Relaxed structures: Fm-3m Al(100) on R-3m CuInO2(01-12)

5 cells of Al(100) on 2 of CuInO2(01-12), with [031] along [01-1-1]; the film is strained by +4.9% and −3.1% in the plane and −0.5% along its normal. The learned potential PET-MAD placed the film on the substrate, for up to three pairs of terminations. DFT then relaxed up to 6 Å on each side of the interface, with the rest of the substrate held and the rest of the film rigid, and the same atoms of each slab alone.

The interface (Al30Cu18In18O36), relaxed in r2SCAN+rVV10:
102
Lattice="0 6.0915 0 -6.5986 0 0 0 0 48" pbc="T T F"
O -3.299 0.641 6.684
O 0 0.641 6.684
In -4.949 1.771 7.285
In -1.65 1.771 7.285
Cu -3.299 5.005 7.28
Cu 0 5.005 7.28
O -6.598 3.211 7.707
O -3.299 3.211 7.707
O -4.949 1.597 9.433
O -1.65 1.597 9.433
In -3.3 2.924 9.896
In 0 2.924 9.896
Cu -4.947 5.954 9.996
Cu -1.647 5.954 9.996
O -4.949 4.205 10.49
O -1.65 4.205 10.49
O -3.299 2.47 12.043
O 0 2.47 12.043
Cu -3.299 0.731 12.616
Cu 0 0.731 12.616
In -4.949 3.776 12.616
In -1.65 3.776 12.616
O -3.299 5.083 13.188
O 0 5.083 13.188
O -4.949 3.364 14.757
O -1.65 3.364 14.757
Cu -4.949 1.624 15.33
Cu -1.65 1.624 15.33
In -3.299 4.67 15.33
In 0 4.67 15.33
O -4.949 5.976 15.902
O -1.65 5.976 15.902
O -3.299 4.257 17.471
O 0 4.257 17.471
Cu -3.299 2.518 18.044
Cu 0 2.518 18.044
In -4.949 5.563 18.044
In -1.65 5.563 18.044
O -3.299 0.778 18.616
O 0 0.778 18.616
O -4.949 5.151 20.185
O -1.65 5.151 20.185
In -3.299 0.365 20.758
In 0 0.365 20.758
Cu -4.949 3.411 20.758
Cu -1.65 3.411 20.758
O -4.949 1.672 21.33
O -1.65 1.672 21.33
O -3.299 6.044 22.899
O 0 6.044 22.899
In -4.949 1.259 23.472
In -1.65 1.259 23.472
Cu -3.299 4.304 23.472
Cu 0 4.304 23.472
O -3.299 2.565 24.044
O 0 2.565 24.044
O -1.645 0.844 25.612
O -4.955 0.852 25.605
In -6.595 2.223 26.144
In -3.303 2.164 26.179
Cu -4.956 5.231 26.282
Cu -1.643 5.215 26.28
O -1.668 3.459 26.843
O -4.931 3.488 26.865
O -6.563 1.638 28.17
O -3.334 1.58 28.244
Cu -0.044 5.957 28.583
In -1.624 2.769 28.956
In -4.953 2.875 28.982
Cu -3.295 5.96 28.953
O -0.132 4.346 29.454
O -3.208 4.195 29.571
Al -0.223 5.028 31.148
Al -4.341 0.243 31.407
Al -1.694 1.315 31.392
Al -3.088 3.87 31.358
Al -5.634 2.511 31.606
Al -1.046 3.272 33.253
Al -5 4.459 33.315
Al -2.387 5.627 33.302
Al -6.384 0.71 33.367
Al -3.624 2.009 33.364
Al -4.348 0.169 35.311
Al -1.705 1.391 35.312
Al -5.681 2.598 35.287
Al -3.043 3.83 35.305
Al -0.406 5.015 35.309
Al -6.335 0.775 37.292
Al -3.695 1.993 37.292
Al -1.056 3.212 37.292
Al -5.015 4.43 37.292
Al -2.376 5.648 37.292
Al -4.357 0.167 39.291
Al -1.718 1.385 39.291
Al -5.677 2.603 39.291
Al -3.038 3.822 39.291
Al -0.398 5.04 39.291
Al -6.338 0.775 41.313
Al -3.698 1.994 41.313
Al -1.059 3.212 41.313
Al -5.018 4.43 41.313
Al -2.379 5.649 41.313

The strained slab of Fm-3m Al(100) alone (Al30), relaxed in r2SCAN+rVV10:
30
Lattice="0 6.0915 0 -6.5986 0 0 0 0 24" pbc="T T F"
Al -4.347 0.178 7.03
Al -1.707 1.396 7.03
Al -5.667 2.614 7.03
Al -3.027 3.832 7.03
Al -0.388 5.051 7.03
Al -6.326 0.786 9.022
Al -3.687 2.005 9.022
Al -1.047 3.223 9.022
Al -5.006 4.441 9.022
Al -2.367 5.66 9.022
Al -4.346 0.178 11.011
Al -1.706 1.396 11.011
Al -5.666 2.614 11.011
Al -3.026 3.833 11.011
Al -0.387 5.051 11.011
Al -6.325 0.787 13.004
Al -3.686 2.005 13.004
Al -1.046 3.224 13.004
Al -5.005 4.442 13.004
Al -2.366 5.66 13.004
Al -4.348 0.179 15.002
Al -1.708 1.397 15.002
Al -5.668 2.616 15.002
Al -3.028 3.834 15.002
Al -0.389 5.052 15.002
Al -6.328 0.788 17.025
Al -3.689 2.006 17.025
Al -1.049 3.224 17.025
Al -5.009 4.442 17.025
Al -2.369 5.661 17.025
